Relaxed crystal structures

Cs2SrV4O12 (P4/mmm), relaxed in PBE:
{"group": "P4/mmm", "cell": {"a": 8.018, "c": 5.672}, "sites": [["Cs", "2e", 0, 0.5, 0.5], ["Sr", "1b", 0, 0, 0.5], ["V", "4j", 0.2783, 0.2783, 0], ["O", "4n", 0.2389, 0.5, 0], ["O", "8r", 0.1948, 0.1948, 0.2391]]}

BaSr2V2O8 (R-3m), relaxed in PBE:
{"group": "R-3m", "cell": {"a": 5.725, "c": 20.556}, "sites": [["Ba", "3a", 0, 0, 0], ["Sr", "6c", 0, 0, 0.2036], ["V", "6c", 0, 0, 0.4088], ["O", "6c", 0, 0, 0.3254], ["O", "18h", 0.1635, 0.8365, 0.5625]]}

Ba2SrV2O8 (R-3m), relaxed in PBE:
{"group": "R-3m", "cell": {"a": 5.812, "c": 21.117}, "sites": [["Sr", "3a", 0, 0, 0], ["Ba", "6c", 0, 0, 0.2037], ["V", "6c", 0, 0, 0.4038], ["O", "6c", 0, 0, 0.3236], ["O", "18h", 0.1626, 0.8374, 0.5694]]}

CsSrVO4 (P21/m), relaxed in PBE:
{"group": "P2_1/m", "cell": {"a": 6.031, "b": 6.008, "c": 8.402, "beta": 86.97}, "sites": [["Cs", "2e", 0.2283, 0.75, 0.3716], ["Sr", "2e", 0.2797, 0.25, 0.0341], ["V", "2e", 0.7677, 0.25, 0.1619], ["O", "2e", -0.0087, 0.25, 0.2809], ["O", "2e", 0.8798, 0.25, 0.969], ["O", "4f", 0.5941, 0.0211, 0.1804]]}

RbSrVO4 (Cmcm), relaxed in PBE:
{"group": "Cmcm", "cell": {"a": 6.078, "b": 10.168, "c": 8.03}, "sites": [["Sr", "4a", 0, 0, 0], ["Rb", "4c", 0, 0.6829, 0.25], ["V", "4c", 0, 0.339, 0.25], ["O", "8f", 0, 0.2375, 0.0815], ["O", "8g", 0.2362, 0.4391, 0.25]]}

Cs4SrV2O8 (C2), relaxed in PBE:
{"group": "C2", "cell": {"a": 9.307, "b": 8.248, "c": 8.663, "beta": 95.36}, "sites": [["Sr", "2a", 0, 0, 0], ["Cs", "2b", 0, 0.9115, 0.5], ["Cs", "2b", 0, 0.3661, 0.5], ["Cs", "4c", 0.6606, 0.1016, 0.1703], ["V", "4c", 0.2495, 0.1627, 0.2416], ["O", "4c", 0.0736, 0.2242, 0.1964], ["O", "4c", 0.2546, -0.0203, 0.1482], ["O", "4c", 0.3744, 0.3003, 0.1727], ["O", "4c", 0.2817, 0.1435, 0.4396]]}

CsSrVO4 (P21/m), relaxed in PBE:
{"group": "P2_1/m", "cell": {"a": 6.181, "b": 6.151, "c": 8.685, "beta": 117.18}, "sites": [["Cs", "2e", 0.2181, 0.75, 0.4262], ["Sr", "2e", 0.3319, 0.25, 0.0492], ["V", "2e", 0.9031, 0.25, 0.1579], ["O", "2e", 0.211, 0.25, 0.2959], ["O", "2e", 0.8752, 0.25, 0.9531], ["O", "4f", 0.7493, 0.0268, 0.1817]]}

CsSrVO4 (Cmcm), relaxed in PBE:
{"group": "Cmcm", "cell": {"a": 6.158, "b": 10.456, "c": 8.147}, "sites": [["Sr", "4a", 0, 0, 0], ["Cs", "4c", 0, 0.6754, 0.25], ["V", "4c", 0, 0.3302, 0.25], ["O", "8f", 0, 0.2295, 0.0852], ["O", "8g", 0.233, 0.4282, 0.25]]}

Cs4SrV2O8 (R-3m), relaxed in PBE:
{"group": "R-3m", "cell": {"a": 6.306, "c": 32.228}, "sites": [["Cs", "6c", 0, 0, 0.1218], ["Cs", "6c", 0, 0, 0.3773], ["Sr", "3a", 0, 0, 0], ["V", "6c", 0, 0, 0.2666], ["O", "6c", 0, 0, 0.2138], ["O", "18h", 0.1495, 0.8505, 0.7147]]}

Ba2SrV2O8 (P-3), relaxed in PBE:
{"group": "P-3", "cell": {"a": 6.35, "c": 7.662}, "sites": [["Sr", "1a", 0, 0, 0], ["Ba", "2d", "1/3", "2/3", 0.7896], ["V", "2d", "1/3", "2/3", 0.2419], ["O", "2d", "1/3", "2/3", 0.4607], ["O", "6g", 0.279, 0.3881, 0.1596]]}

CsSrVO4 (P3), relaxed in PBE:
{"group": "P3", "cell": {"a": 6.198, "c": 8.161}, "sites": [["Sr", "1a", 0, 0, 0], ["Cs", "1a", 0, 0, 0.4843], ["Sr", "1b", "1/3", "2/3", 0.7632], ["Cs", "1c", "2/3", "1/3", 0.1945], ["V", "1b", "1/3", "2/3", 0.2589], ["V", "1c", "2/3", "1/3", 0.7515], ["O", "1b", "1/3", "2/3", 0.4712], ["O", "1c", "2/3", "1/3", 0.549], ["O", "3d", 0.1902, 0.3657, 0.1848], ["O", "3d", 0.7029, 0.6196, 0.8187]]}
